Relaxed structures: F-43m InSb(110) on F-43m AlAs(110)

3 cells of InSb(110) on 4 of AlAs(110), with [1-1-2] along [1-10]; the film is strained by +0.2% and +0.2% in the plane and −0.1% along its normal. The learned potential PET-MAD placed the film on the substrate, for up to three pairs of terminations. DFT then relaxed up to 6 Å on each side of the interface, with the rest of the substrate held and the rest of the film rigid, and the same atoms of each slab alone.

The interface (36 Al, 36 As, 30 In and 30 Sb atoms), relaxed in r2SCAN+rVV10:
132
Lattice="8.0146 0 0 0 11.3344 0 0 0 53.76" pbc="T T F"
As 2 4.08 7.127
As 6.007 4.08 7.127
As 2 9.747 7.127
As 6.007 9.747 7.127
Al 4.004 5.238 7.807
Al 8.011 5.238 7.807
Al 4.004 10.906 7.807
Al 8.011 10.906 7.807
Al 2.004 2.849 9.249
Al 6.012 2.849 9.249
Al 2.004 8.516 9.249
Al 6.012 8.516 9.249
As -0.001 1.425 9.363
As 4.007 1.425 9.363
As -0.001 7.093 9.363
As 4.007 7.093 9.363
As 2.005 4.222 11.326
As 6.012 4.222 11.326
As 2.005 9.889 11.326
As 6.012 9.889 11.326
Al 0.002 5.653 11.366
Al 4.009 5.653 11.366
Al 0.002 11.32 11.366
Al 4.009 11.32 11.366
As 0 1.417 13.349
As 4.007 1.417 13.349
Al 2.004 2.834 13.349
Al 6.011 2.834 13.349
As 0 7.084 13.349
As 4.007 7.084 13.349
Al 2.004 8.501 13.349
Al 6.011 8.501 13.349
Al 0 0 15.352
Al 4.007 0 15.352
As 2.004 4.25 15.352
As 6.011 4.25 15.352
Al 0 5.667 15.352
Al 4.007 5.667 15.352
As 2.004 9.918 15.352
As 6.011 9.918 15.352
As 0 1.417 17.356
As 4.007 1.417 17.356
Al 2.004 2.834 17.356
Al 6.011 2.834 17.356
As 0 7.084 17.356
As 4.007 7.084 17.356
Al 2.004 8.501 17.356
Al 6.011 8.501 17.356
Al 4.011 0.016 19.326
Al 3.966 5.617 19.347
Al 0.016 5.651 19.336
As 6.012 9.941 19.304
Al 0.009 0.021 19.394
As 1.976 4.19 19.395
As 6.013 4.252 19.372
As 2.014 9.926 19.382
Al 5.93 8.375 21.173
As 4.038 1.523 21.304
As 3.932 7.001 21.346
As 0.009 7.127 21.269
Al 1.957 2.788 21.443
Al 6.075 2.908 21.434
Al 2.009 8.543 21.433
As 7.981 1.377 21.477
Al 3.957 10.923 22.679
As 5.912 9.636 23.191
Al 0.059 5.834 23.324
As 2.05 4.32 23.381
As 6.09 4.338 23.445
Al 7.868 11.101 23.369
Al 4.086 5.753 23.476
As 1.987 9.857 23.553
In 0.89 6.888 25.638
In 4.4 9.932 25.645
In 6.714 3.093 25.724
Sb 3.754 7.206 25.73
Sb 6.782 0.303 25.783
Sb 1.37 3.972 25.937
Sb 2.827 11.199 27.827
In 2.768 2.676 28.04
Sb 5.338 3.821 28.045
In 5.282 6.605 28.007
In 0.098 10.529 28.021
Sb 7.883 7.705 28.087
Sb 6.68 0.019 30.281
In 6.684 2.851 30.281
Sb 1.337 3.797 30.281
In 1.341 6.629 30.281
Sb 4.008 7.575 30.281
In 4.012 10.407 30.281
Sb 2.673 0.019 32.586
In 2.676 2.851 32.587
Sb 5.344 3.797 32.586
In 5.348 6.629 32.587
Sb 0.001 7.575 32.586
In 0.005 10.407 32.587
Sb 6.68 0.019 34.891
In 6.684 2.851 34.892
Sb 1.337 3.797 34.891
In 1.341 6.629 34.892
Sb 4.008 7.575 34.891
In 4.012 10.407 34.892
Sb 2.673 0.019 37.196
In 2.676 2.851 37.197
Sb 5.344 3.797 37.196
In 5.348 6.629 37.197
Sb 0.001 7.575 37.196
In 0.005 10.407 37.197
Sb 6.68 0.019 39.501
In 6.684 2.851 39.502
Sb 1.337 3.797 39.501
In 1.341 6.629 39.502
Sb 4.008 7.575 39.501
In 4.012 10.407 39.502
Sb 2.673 0.019 41.806
In 2.676 2.851 41.807
Sb 5.344 3.797 41.806
In 5.348 6.629 41.807
Sb 0.001 7.575 41.806
In 0.005 10.407 41.807
Sb 6.641 0.041 44.081
Sb 1.298 3.819 44.081
Sb 3.969 7.597 44.081
In 6.64 2.876 44.167
In 1.297 6.654 44.167
In 3.969 10.432 44.167
In 3.059 2.563 45.848
In 5.731 6.341 45.848
In 0.388 10.119 45.848
Sb 5.508 3.666 46.664
Sb 0.165 7.444 46.664
Sb 2.837 11.223 46.664

The strained slab of F-43m InSb(110) alone (30 In and 30 Sb atoms), relaxed in r2SCAN+rVV10:
60
Lattice="8.0146 0 0 0 11.3344 0 0 0 34.56" pbc="T T F"
Sb 1.496 3.669 6.648
Sb 4.168 7.447 6.649
Sb 6.839 11.225 6.648
In 7.055 2.571 7.471
In 1.712 6.349 7.471
In 4.384 10.127 7.471
In 2.61 2.883 9.144
In 5.282 6.661 9.144
In 7.953 10.439 9.144
Sb 2.618 0.045 9.249
Sb 5.289 3.823 9.249
Sb 7.961 7.601 9.249
Sb 6.672 0.021 11.517
In 6.676 2.853 11.517
Sb 1.329 3.799 11.517
In 1.332 6.632 11.517
Sb 4 7.577 11.517
In 4.004 10.41 11.517
Sb 2.664 0.021 13.822
In 2.668 2.853 13.822
Sb 5.336 3.799 13.822
In 5.34 6.632 13.822
Sb 8.008 7.577 13.822
In 8.011 10.41 13.822
Sb 6.672 0.021 16.127
In 6.676 2.853 16.128
Sb 1.329 3.799 16.127
In 1.332 6.632 16.128
Sb 4 7.577 16.127
In 4.004 10.41 16.128
Sb 2.664 0.021 18.432
In 2.668 2.853 18.433
Sb 5.336 3.799 18.432
In 5.34 6.632 18.433
Sb 8.008 7.577 18.432
In 8.011 10.41 18.433
Sb 6.672 0.021 20.737
In 6.676 2.853 20.737
Sb 1.329 3.799 20.737
In 1.332 6.632 20.737
Sb 4 7.577 20.737
In 4.004 10.41 20.737
Sb 2.664 0.021 23.042
In 2.668 2.853 23.042
Sb 5.336 3.799 23.042
In 5.34 6.632 23.042
Sb 8.008 7.577 23.042
In 8.011 10.41 23.042
Sb 6.633 0.043 25.317
Sb 1.29 3.822 25.317
Sb 3.961 7.6 25.317
In 6.632 2.879 25.402
In 1.289 6.657 25.402
In 3.96 10.435 25.402
In 3.051 2.565 27.084
In 5.723 6.343 27.084
In 0.38 10.121 27.084
Sb 5.5 3.669 27.9
Sb 0.157 7.447 27.9
Sb 2.828 11.225 27.9
